Relaxed structures from a DFT study of aniline adsorbed on fluorinated monoclinic ZrO2(-111), with 18.0 F per nm²

They can include metastable forms and reference structures, such as a clean host or a free molecule. Learned potentials proposed many of the starting structures, and made any amorphous part.

A slab (C6F48H7NO48Zr36), relaxed in r2SCAN+rVV10 with the first 48 atoms held:
146
Lattice="11.9703 0 0 -4.9808 11.1149 0 0 0 32" pbc="T T F"
F 9.416 1.998 5.005
F 3.769 5.708 5.004
F -1.879 9.416 5
F 6.556 1.361 5.582
F 0.907 5.067 5.582
F 7.224 8.771 5.582
F 2.499 2.95 5.812
F 8.819 6.657 5.812
F 3.168 10.36 5.813
F -0.054 2.424 5.918
F 6.268 6.127 5.92
F 0.618 9.832 5.919
F 1.662 0.015 6.116
F 7.983 3.722 6.116
F 2.332 7.427 6.116
F 10.669 0.321 6.457
F 5.018 4.027 6.457
F -0.633 7.733 6.457
Zr 9.733 2.516 6.792
Zr 4.082 6.221 6.792
Zr -1.568 9.925 6.79
O 4.276 0.652 6.855
O -1.375 4.358 6.854
O 4.945 8.062 6.856
Zr 6.382 0.217 7.083
Zr 0.731 3.923 7.081
Zr 7.05 7.628 7.082
Zr 3.832 2.529 7.253
Zr -1.818 6.235 7.253
Zr 4.502 9.94 7.253
F 8.421 0.907 7.529
F 2.77 4.612 7.528
F -2.88 8.319 7.529
Zr 0.495 0.382 7.725
Zr 6.815 4.087 7.724
Zr 1.165 7.793 7.724
F 1.828 2.098 7.913
F 8.149 5.802 7.914
F 2.499 9.507 7.915
O 5.924 2.207 7.965
O 0.273 5.912 7.965
O 6.593 9.617 7.966
O -0.662 2.122 8.224
O 5.658 5.827 8.225
O 0.008 9.533 8.225
O 8.57 3.279 8.473
O 2.92 6.984 8.473
O -2.73 10.69 8.473
O 3.852 2.961 9.2
O -1.797 6.673 9.192
O 4.522 10.377 9.213
O 6.667 0.252 9.541
O 1.009 3.943 9.512
O 7.321 7.657 9.524
O 0.222 0.292 9.845
O 6.549 3.99 9.84
O 0.894 7.702 9.839
Zr 5.546 2.029 10.146
Zr -0.085 5.723 10.121
Zr 6.21 9.443 10.168
O 4.244 0.468 10.304
Zr -0.279 2.368 10.334
O -1.403 4.17 10.292
Zr 6.037 6.069 10.324
O 4.92 7.868 10.324
Zr 0.393 9.787 10.338
Zr 8.616 3.547 10.525
O 4.07 5.44 10.538
Zr 2.953 7.235 10.537
Zr -2.693 10.951 10.543
O 9.723 1.74 10.571
O -1.569 9.15 10.572
Zr -2.873 7.588 10.735
Zr 8.454 0.161 10.783
Zr 2.791 3.88 10.762
O 1.781 1.907 11.032
O 8.097 5.609 11.03
O 2.456 9.312 11.032
O 7.327 1.965 11.404
O 1.666 5.656 11.364
O -3.968 9.374 11.372
O 4.498 2.951 11.698
O -1.175 6.623 11.666
O 5.13 10.319 11.744
O -0.249 2.675 12.394
O 6.049 6.28 12.398
O 0.456 10.123 12.397
O 3.294 7.431 12.639
O 2.633 0.072 12.676
O 8.955 3.771 12.652
O 2.391 3.702 12.91
O -3.243 7.387 12.872
F 0.823 7.546 12.938
F 0.161 0.134 12.959
O 3.083 11.099 12.959
Zr 1.494 1.834 13.125
Zr 7.816 5.527 13.137
Zr 2.179 9.224 13.116
F 6.487 3.777 13.178
F -0.099 5.008 13.35
F 6.286 8.647 13.355
F 5.544 1.387 13.469
Zr 7.697 1.987 13.641
Zr -1.166 7.062 13.611
Zr 4.431 3.38 13.715
Zr -3.624 9.383 13.746
Zr 1.947 5.722 13.773
Zr 5.228 10.773 13.786
O 9.752 1.56 13.938
O -1.507 8.964 13.895
O 4.028 5.293 14.005
Zr -1.396 3.417 14.113
Zr 4.912 7.096 14.073
Zr -0.714 10.831 14.126
F 4.002 9.162 14.281
F 3.229 1.842 14.439
F -2.366 5.565 14.411
F 0.321 2.165 14.755
F 6.681 5.97 14.761
F 1.07 9.639 14.759
F 8.439 3.431 14.967
F 2.72 7.206 14.972
F 6.785 10.24 15.017
F -2.759 10.77 15.028
F 0.189 6.676 15.051
F -3.647 8.176 15.245
F 7.28 1.054 15.265
F 1.8 4.557 15.275
F 5.404 3.184 15.365
F 4.606 0.192 15.924
F -0.99 4.012 15.856
F 5.235 7.704 15.866
N 4.543 10.795 16.149
H 3.529 10.87 16.195
H 4.799 9.848 16.43
C 10.104 0.641 17.062
H 8.336 1.863 17.122
H 6.993 10.706 17.245
C 11.4 0.459 17.539
C 9.352 1.739 17.471
C 9.911 2.667 18.338
C -0.023 1.399 18.401
H 9.323 3.523 18.645
H 0.987 1.256 18.764
C -0.759 2.508 18.797
H -0.323 3.242 19.462

A slab (C6F48H7NO48Zr36), relaxed in r2SCAN+rVV10 with the first 48 atoms held:
146
Lattice="11.9703 0 0 -4.9808 11.1149 0 0 0 32" pbc="T T F"
F 9.416 1.998 5.005
F 3.769 5.708 5.004
F -1.879 9.416 5
F 6.556 1.361 5.582
F 0.907 5.067 5.582
F 7.224 8.771 5.582
F 2.499 2.95 5.812
F 8.819 6.657 5.812
F 3.168 10.36 5.813
F -0.054 2.424 5.918
F 6.268 6.127 5.92
F 0.618 9.832 5.919
F 1.662 0.015 6.116
F 7.983 3.722 6.116
F 2.332 7.427 6.116
F 10.669 0.321 6.457
F 5.018 4.027 6.457
F -0.633 7.733 6.457
Zr 9.733 2.516 6.792
Zr 4.082 6.221 6.792
Zr -1.568 9.925 6.79
O 4.276 0.652 6.855
O -1.375 4.358 6.854
O 4.945 8.062 6.856
Zr 6.382 0.217 7.083
Zr 0.731 3.923 7.081
Zr 7.05 7.628 7.082
Zr 3.832 2.529 7.253
Zr -1.818 6.235 7.253
Zr 4.502 9.94 7.253
F 8.421 0.907 7.529
F 2.77 4.612 7.528
F -2.88 8.319 7.529
Zr 0.495 0.382 7.725
Zr 6.815 4.087 7.724
Zr 1.165 7.793 7.724
F 1.828 2.098 7.913
F 8.149 5.802 7.914
F 2.499 9.507 7.915
O 5.924 2.207 7.965
O 0.273 5.912 7.965
O 6.593 9.617 7.966
O -0.662 2.122 8.224
O 5.658 5.827 8.225
O 0.008 9.533 8.225
O 8.57 3.279 8.473
O 2.92 6.984 8.473
O -2.73 10.69 8.473
O 3.852 2.96 9.201
O -1.797 6.673 9.192
O 4.522 10.377 9.213
O 6.667 0.251 9.541
O 1.008 3.943 9.513
O 7.321 7.657 9.525
O 0.222 0.291 9.845
O 6.549 3.99 9.84
O 0.894 7.702 9.839
Zr 5.545 2.029 10.146
Zr -0.085 5.723 10.121
Zr 6.21 9.443 10.169
O 4.244 0.467 10.305
Zr -0.279 2.368 10.334
O -1.404 4.17 10.292
Zr 6.036 6.069 10.325
O 4.92 7.868 10.325
Zr 0.392 9.787 10.338
Zr 8.616 3.547 10.525
O 4.069 5.44 10.538
Zr 2.953 7.235 10.537
Zr -2.693 10.951 10.543
O 9.722 1.74 10.571
O -1.57 9.15 10.572
Zr -2.873 7.588 10.736
Zr 8.454 0.161 10.783
Zr 2.79 3.879 10.762
O 1.781 1.907 11.032
O 8.096 5.609 11.031
O 2.456 9.312 11.032
O 7.326 1.965 11.405
O 1.665 5.656 11.365
O -3.968 9.374 11.373
O 4.498 2.952 11.698
O -1.176 6.623 11.668
O 5.13 10.319 11.745
O -0.249 2.674 12.394
O 6.048 6.28 12.399
O 0.454 10.121 12.397
O 3.294 7.431 12.64
O 2.633 0.072 12.677
O 8.955 3.772 12.653
O 2.391 3.702 12.91
O -3.244 7.386 12.873
F 0.822 7.545 12.941
F 0.16 0.132 12.963
O 3.083 11.098 12.959
Zr 1.493 1.834 13.126
Zr 7.815 5.527 13.137
Zr 2.178 9.224 13.116
F 6.486 3.777 13.178
F -0.1 5.006 13.353
F 6.284 8.647 13.356
F 5.541 1.386 13.466
Zr 7.695 1.986 13.64
Zr -1.167 7.061 13.613
Zr 4.431 3.379 13.714
Zr -3.626 9.382 13.748
Zr 1.947 5.721 13.774
Zr 5.227 10.772 13.787
O 9.75 1.56 13.936
O -1.509 8.963 13.898
O 4.028 5.292 14.006
Zr -1.399 3.416 14.114
Zr 4.911 7.096 14.075
Zr -0.716 10.831 14.126
F 4.001 9.162 14.283
F 3.228 1.843 14.44
F -2.367 5.565 14.413
F 0.321 2.165 14.755
F 6.68 5.968 14.762
F 1.069 9.639 14.76
F 8.436 3.428 14.968
F 2.719 7.204 14.974
F 6.78 10.24 15.021
F -2.763 10.77 15.029
F 0.187 6.676 15.053
F -3.651 8.176 15.247
F 7.274 1.049 15.261
F 1.798 4.556 15.276
F 5.405 3.181 15.363
F 4.603 0.19 15.924
F -0.998 4.003 15.861
F 5.235 7.704 15.867
N 4.535 10.8 16.149
H 3.52 10.859 16.191
H 4.804 9.858 16.434
C 10.076 0.655 17.065
H 8.282 1.839 17.137
H 6.99 10.762 17.236
C 11.378 0.501 17.536
C 9.302 1.735 17.482
C -0.063 1.448 18.401
C 9.844 2.672 18.351
H 9.239 3.514 18.664
H 0.952 1.324 18.761
C -0.822 2.538 18.806
H -0.399 3.277 19.475

A slab (C6F48H7NO48Zr36), relaxed in r2SCAN+rVV10 with the first 48 atoms held:
146
Lattice="11.9703 0 0 -4.9808 11.1149 0 0 0 32" pbc="T T F"
F 9.416 1.998 5.005
F 3.769 5.708 5.004
F -1.879 9.416 5
F 6.556 1.361 5.582
F 0.907 5.067 5.582
F 7.224 8.771 5.582
F 2.499 2.95 5.812
F 8.819 6.657 5.812
F 3.168 10.36 5.813
F -0.054 2.424 5.918
F 6.268 6.127 5.92
F 0.618 9.832 5.919
F 1.662 0.015 6.116
F 7.983 3.722 6.116
F 2.332 7.427 6.116
F 10.669 0.321 6.457
F 5.018 4.027 6.457
F -0.633 7.733 6.457
Zr 9.733 2.516 6.792
Zr 4.082 6.221 6.792
Zr -1.568 9.925 6.79
O 4.276 0.652 6.855
O -1.375 4.358 6.854
O 4.945 8.062 6.856
Zr 6.382 0.217 7.083
Zr 0.731 3.923 7.081
Zr 7.05 7.628 7.082
Zr 3.832 2.529 7.253
Zr -1.818 6.235 7.253
Zr 4.502 9.94 7.253
F 8.421 0.907 7.529
F 2.77 4.612 7.528
F -2.88 8.319 7.529
Zr 0.495 0.382 7.725
Zr 6.815 4.087 7.724
Zr 1.165 7.793 7.724
F 1.828 2.098 7.913
F 8.149 5.802 7.914
F 2.499 9.507 7.915
O 5.924 2.207 7.965
O 0.273 5.912 7.965
O 6.593 9.617 7.966
O -0.662 2.122 8.224
O 5.658 5.827 8.225
O 0.008 9.533 8.225
O 8.57 3.279 8.473
O 2.92 6.984 8.473
O -2.73 10.69 8.473
O 3.853 2.96 9.202
O -1.797 6.673 9.191
O 4.522 10.378 9.213
O 6.668 0.252 9.543
O 1.009 3.942 9.512
O 7.321 7.656 9.524
O 0.222 0.293 9.845
O 6.549 3.991 9.84
O 0.894 7.702 9.839
Zr 5.547 2.029 10.148
Zr -0.085 5.722 10.12
Zr 6.21 9.443 10.169
O 4.244 0.468 10.304
Zr -0.277 2.368 10.334
O -1.404 4.169 10.292
Zr 6.037 6.069 10.322
O 4.92 7.867 10.324
Zr 0.393 9.789 10.337
Zr 8.616 3.545 10.525
O 4.071 5.439 10.538
Zr 2.953 7.233 10.536
Zr -2.693 10.952 10.543
O 9.725 1.74 10.574
O -1.568 9.151 10.573
Zr -2.872 7.59 10.734
Zr 8.455 0.162 10.787
Zr 2.792 3.878 10.763
O 1.783 1.908 11.034
O 8.098 5.608 11.032
O 2.458 9.312 11.032
O 7.328 1.966 11.406
O 1.665 5.654 11.361
O -3.967 9.376 11.369
O 4.502 2.948 11.702
O -1.177 6.622 11.665
O 5.127 10.315 11.745
O -0.246 2.68 12.395
O 6.05 6.283 12.398
O 0.457 10.128 12.396
O 3.29 7.417 12.634
O 2.634 0.072 12.678
O 8.957 3.768 12.656
F 0.162 0.141 12.944
O 2.395 3.703 12.911
O -3.241 7.391 12.872
F 0.821 7.55 12.932
O 3.083 11.104 12.968
Zr 1.497 1.836 13.127
Zr 7.82 5.531 13.136
Zr 2.178 9.223 13.111
F 6.492 3.78 13.188
F -0.096 5.013 13.347
F 6.298 8.652 13.362
F 5.558 1.39 13.486
Zr 7.705 1.99 13.65
Zr -1.163 7.064 13.609
Zr 4.434 3.382 13.719
Zr -3.616 9.389 13.747
Zr 1.95 5.726 13.769
Zr 5.238 10.771 13.788
O -1.5 8.966 13.896
O 9.76 1.558 13.951
O 4.031 5.295 14.009
Zr -1.39 3.42 14.109
Zr 4.914 7.096 14.065
Zr -0.709 10.835 14.131
F 4.011 9.148 14.243
F 3.233 1.843 14.439
F -2.366 5.571 14.408
F 0.324 2.169 14.759
F 6.686 5.977 14.761
F 1.08 9.649 14.759
F 8.457 3.437 14.976
F 0.194 6.681 15.047
F 2.717 7.217 14.966
F 6.804 10.267 15.011
F -2.744 10.77 15.032
F -3.644 8.185 15.248
F 7.308 1.09 15.299
F 1.806 4.563 15.274
F 5.398 3.195 15.372
F -0.983 4.039 15.846
F 4.619 0.197 15.926
F 5.23 7.712 15.86
N 4.529 10.72 16.133
H 3.541 10.967 16.178
H 4.62 9.729 16.355
H 8.928 2.07 16.982
C 10.247 0.378 17.101
C 9.828 1.662 17.425
H 6.708 9.935 17.45
C 6.399 10.944 17.697
C 10.565 2.41 18.334
C 0.137 0.587 18.6
H 10.246 3.416 18.573
C -0.262 1.882 18.916
H 1.022 0.163 19.058
H 0.314 2.473 19.616

A slab (C6F48H7NO48Zr36), relaxed in r2SCAN+rVV10 with the first 48 atoms held:
146
Lattice="11.9703 0 0 -4.9808 11.1149 0 0 0 32" pbc="T T F"
F 9.416 1.998 5.005
F 3.769 5.708 5.004
F -1.879 9.416 5
F 6.556 1.361 5.582
F 0.907 5.067 5.582
F 7.224 8.771 5.582
F 2.499 2.95 5.812
F 8.819 6.657 5.812
F 3.168 10.36 5.813
F -0.054 2.424 5.918
F 6.268 6.127 5.92
F 0.618 9.832 5.919
F 1.662 0.015 6.116
F 7.983 3.722 6.116
F 2.332 7.427 6.116
F 10.669 0.321 6.457
F 5.018 4.027 6.457
F -0.633 7.733 6.457
Zr 9.733 2.516 6.792
Zr 4.082 6.221 6.792
Zr -1.568 9.925 6.79
O 4.276 0.652 6.855
O -1.375 4.358 6.854
O 4.945 8.062 6.856
Zr 6.382 0.217 7.083
Zr 0.731 3.923 7.081
Zr 7.05 7.628 7.082
Zr 3.832 2.529 7.253
Zr -1.818 6.235 7.253
Zr 4.502 9.94 7.253
F 8.421 0.907 7.529
F 2.77 4.612 7.528
F -2.88 8.319 7.529
Zr 0.495 0.382 7.725
Zr 6.815 4.087 7.724
Zr 1.165 7.793 7.724
F 1.828 2.098 7.913
F 8.149 5.802 7.914
F 2.499 9.507 7.915
O 5.924 2.207 7.965
O 0.273 5.912 7.965
O 6.593 9.617 7.966
O -0.662 2.122 8.224
O 5.658 5.827 8.225
O 0.008 9.533 8.225
O 8.57 3.279 8.473
O 2.92 6.984 8.473
O -2.73 10.69 8.473
O 3.842 2.935 9.229
O -1.804 6.627 9.207
O 4.508 10.371 9.202
O 6.634 0.276 9.537
O 7.329 7.644 9.513
O 1.028 3.937 9.565
O 0.215 0.272 9.832
O 6.542 3.994 9.847
O 0.892 7.68 9.836
Zr -0.074 5.707 10.122
Zr 5.525 2.035 10.193
Zr 6.194 9.443 10.152
Zr -0.278 2.343 10.343
Zr 6.032 6.064 10.316
O 4.925 7.865 10.28
Zr 0.372 9.773 10.327
O 4.236 0.451 10.37
O -1.378 4.155 10.359
O 4.065 5.452 10.438
O 9.7 1.738 10.505
Zr 8.607 3.53 10.54
Zr 2.969 7.256 10.535
O -1.619 9.115 10.506
Zr -2.706 10.919 10.52
Zr -2.887 7.559 10.737
Zr 8.426 0.184 10.76
Zr 2.826 3.876 10.82
O 2.404 9.35 10.979
O 1.776 1.836 11.052
O 8.104 5.608 11.056
O 7.315 1.983 11.414
O 1.686 5.677 11.412
O -4.03 9.338 11.4
O -1.123 6.665 11.685
O 5.16 10.367 11.716
O 4.451 2.944 11.792
O -0.343 2.378 12.416
O 6.1 6.357 12.416
O 0.313 9.874 12.394
O 8.994 3.78 12.636
O 3.46 7.737 12.587
O -2.403 11.007 12.654
O 2.201 3.562 12.876
O -3.185 7.383 12.918
O 3.024 11.088 12.897
Zr 1.456 1.678 13.144
F 6.414 3.87 13.063
O 3.811 5.353 13.088
F 0.925 7.428 13.063
Zr 2.143 9.242 13.099
F -0.142 4.84 13.235
Zr 7.843 5.481 13.169
F 5.579 1.087 13.295
F -4.88 11.084 13.37
Zr -1.105 7.035 13.621
F 6.143 8.743 13.585
Zr 1.876 5.501 13.674
Zr -3.604 9.337 13.677
Zr 7.469 1.969 13.813
Zr 4.343 3.557 13.814
Zr 5.003 10.74 13.751
O 9.576 1.558 14.05
Zr 4.864 6.963 13.992
Zr -1.466 3.317 14.072
O -1.566 8.876 14.139
Zr -0.751 10.774 14.141
F 3.338 1.774 14.286
F -2.292 5.553 14.414
F 3.789 9.241 14.531
F 7.015 6.392 14.748
F 0.42 2.363 14.764
F 1.001 9.582 14.763
F 8.196 3.601 14.886
F 2.861 6.861 14.885
F -2.887 10.895 14.947
F 5.764 2.706 15.038
F 0.261 6.325 15.035
F 2.651 4.241 15.13
F 5.045 5.136 15.081
F 7.437 0.77 15.303
F 7.951 8.645 15.405
F 5.792 10.558 15.522
F 4.54 0.152 15.939
F -1.274 3.764 15.908
N 5.254 7.692 16.237
H 5.672 8.624 16.195
H 5.989 7.06 16.544
H 3.768 9.785 17
C 4.147 7.675 17.163
C 3.442 8.843 17.424
H 4.304 5.56 17.505
C 3.75 6.466 17.723
C 2.31 8.791 18.227
H 1.753 9.701 18.414
C 2.622 6.426 18.529
C 1.893 7.585 18.775
H 2.307 5.483 18.958
H 1.006 7.547 19.394

A slab (C6F48H7NO48Zr36), relaxed in r2SCAN+rVV10 with the first 48 atoms held:
146
Lattice="11.9703 0 0 -4.9808 11.1149 0 0 0 32" pbc="T T F"
F 9.416 1.998 5.005
F 3.769 5.708 5.004
F -1.879 9.416 5
F 6.556 1.361 5.582
F 0.907 5.067 5.582
F 7.224 8.771 5.582
F 2.499 2.95 5.812
F 8.819 6.657 5.812
F 3.168 10.36 5.813
F -0.054 2.424 5.918
F 6.268 6.127 5.92
F 0.618 9.832 5.919
F 1.662 0.015 6.116
F 7.983 3.722 6.116
F 2.332 7.427 6.116
F 10.669 0.321 6.457
F 5.018 4.027 6.457
F -0.633 7.733 6.457
Zr 9.733 2.516 6.792
Zr 4.082 6.221 6.792
Zr -1.568 9.925 6.79
O 4.276 0.652 6.855
O -1.375 4.358 6.854
O 4.945 8.062 6.856
Zr 6.382 0.217 7.083
Zr 0.731 3.923 7.081
Zr 7.05 7.628 7.082
Zr 3.832 2.529 7.253
Zr -1.818 6.235 7.253
Zr 4.502 9.94 7.253
F 8.421 0.907 7.529
F 2.77 4.612 7.528
F -2.88 8.319 7.529
Zr 0.495 0.382 7.725
Zr 6.815 4.087 7.724
Zr 1.165 7.793 7.724
F 1.828 2.098 7.913
F 8.149 5.802 7.914
F 2.499 9.507 7.915
O 5.924 2.207 7.965
O 0.273 5.912 7.965
O 6.593 9.617 7.966
O -0.662 2.122 8.224
O 5.658 5.827 8.225
O 0.008 9.533 8.225
O 8.57 3.279 8.473
O 2.92 6.984 8.473
O -2.73 10.69 8.473
O 3.851 2.964 9.204
O -1.799 6.667 9.199
O 4.522 10.379 9.196
O 6.653 0.245 9.512
O 1.01 3.947 9.521
O 7.325 7.651 9.512
O 0.224 0.29 9.84
O 6.543 3.995 9.839
O 0.894 7.695 9.839
Zr 5.556 2.022 10.131
Zr -0.092 5.724 10.128
Zr 6.226 9.43 10.126
O 4.252 0.462 10.316
Zr -0.281 2.363 10.342
O -1.397 4.167 10.312
Zr 6.035 6.067 10.335
O 4.919 7.872 10.303
Zr 0.384 9.773 10.332
Zr 8.607 3.542 10.544
Zr 2.959 7.244 10.541
Zr -2.696 10.95 10.543
O 9.724 1.739 10.566
O 4.071 5.44 10.567
O -1.583 9.146 10.556
Zr 8.421 0.183 10.745
Zr -2.881 7.59 10.748
Zr 2.773 3.876 10.764
O 1.781 1.903 11.041
O 8.098 5.613 11.034
O 2.448 9.32 11.023
O 7.322 1.963 11.364
O 1.674 5.66 11.38
O -3.983 9.368 11.367
O 4.474 2.927 11.702
O -1.17 6.647 11.68
O 5.142 10.343 11.679
O -0.248 2.622 12.41
O 6.069 6.345 12.401
O 0.406 10.01 12.399
O 2.659 0.068 12.656
O 8.991 3.794 12.659
O 3.341 7.503 12.657
O 2.397 3.679 12.917
F 6.499 3.822 12.941
O -3.25 7.401 12.9
O 3.068 11.108 12.892
F 0.171 0.099 12.966
F 0.86 7.503 12.977
Zr 7.833 5.526 13.141
Zr 2.182 9.236 13.131
Zr 1.511 1.809 13.157
F 5.565 1.25 13.346
F 6.22 8.695 13.348
F -0.109 4.993 13.353
Zr -1.155 7.075 13.627
Zr 5.157 10.773 13.625
Zr 4.509 3.358 13.651
Zr 7.601 1.976 13.803
Zr 1.952 5.674 13.776
Zr -3.71 9.388 13.793
O 9.711 1.542 14.008
O 4.053 5.241 13.967
O -1.607 8.953 14.02
Zr -1.409 3.387 14.105
Zr 4.908 7.085 14.089
Zr -0.743 10.788 14.093
F 3.324 1.845 14.426
F -2.357 5.593 14.436
F 3.954 9.289 14.426
F 6.651 5.877 14.748
F 1.027 9.588 14.748
F 0.343 2.178 14.767
F 5.928 2.902 15.011
F 8.423 3.459 14.978
F 2.788 7.122 14.989
F -2.934 10.885 14.962
F 0.176 6.667 15.071
F 6.499 10.35 15.064
F 7.465 0.797 15.288
F 1.719 4.533 15.269
F 8.101 8.228 15.294
F 5.312 7.703 15.844
F 4.531 0.102 15.906
F -1.089 3.909 15.894
H 2.828 4.031 17.263
H 4.354 5.963 17.268
H 6.674 6.711 17.283
C 3.885 3.87 17.43
C 4.746 4.964 17.422
H 3.686 1.744 17.712
C 4.359 2.59 17.699
C 6.11 4.795 17.7
H 7.942 5.684 17.711
N 6.957 5.881 17.779
C 5.714 2.419 17.966
C 6.58 3.499 17.968
H 6.103 1.427 18.167
H 7.634 3.354 18.183
